Relaxed surfaces of Cd2LiS4In (P2/m)

Miller indices refer to the conventional cell with roughly a = 7.0 Å, b = 4.0 Å, c = 13.1 Å, beta = 90.3°. A slab's termination, or an adsorbate's site, needn't be the most stable one. Unless it was free, the lattice is the bulk crystal's, which may come from another functional.

A (001) slab (4 Cd, 2 In, 2 Li and 8 S atoms), relaxed in r2SCAN+rVV10 with the first 8 atoms held:
16
Lattice="4.1102 0 0 0 7.1539 0 0 0 24.1769" pbc="T T F"
S 2.055 0.875 10.409
S 0 4.725 10.688
Cd 0 2.258 10.784
Li 2.055 5.762 11.111
Li 2.055 1.111 13.066
Cd 0 4.615 13.393
S 0 2.148 13.489
S 2.055 5.998 13.768
S 2.055 5.825 7.052
S 0 2.272 7.333
In 2.055 0.956 7.885
Cd 0 4.794 8.111
Cd 0 2.079 16.066
In 2.055 5.917 16.292
S 0 4.601 16.844
S 2.055 1.049 17.125

A (001) slab (8 Cd, 4 In, 4 Li and 16 S atoms), relaxed in r2SCAN+rVV10 with the first 18 atoms held:
32
Lattice="4.1102 0 0 0 7.1539 0 0 0 36.3471" pbc="T T F"
Li 2.055 5.762 11.111
Li 2.055 1.111 13.066
Cd 0 4.615 13.393
S 0 2.148 13.489
S 2.055 5.998 13.768
Cd 0 2.066 15.996
In 2.055 5.855 16.317
S 0 4.541 16.685
S 2.055 1.042 16.987
S 2.055 5.691 19.36
S 0 2.191 19.662
In 2.055 0.877 20.03
Cd 0 4.666 20.351
S 2.055 0.735 22.579
S 0 4.585 22.858
Cd 0 2.118 22.954
Li 2.055 5.622 23.281
Li 2.055 0.97 25.236
S 2.055 5.84 7.004
S 0 2.261 7.316
In 2.055 0.952 7.888
Cd 0 4.79 8.04
S 2.055 0.893 10.415
S 0 4.751 10.609
Cd 0 2.3 10.753
Cd 0 4.432 25.594
S 0 1.982 25.738
S 2.055 5.839 25.932
Cd 0 1.942 28.308
In 2.055 5.78 28.459
S 0 4.472 29.032
S 2.055 0.892 29.343
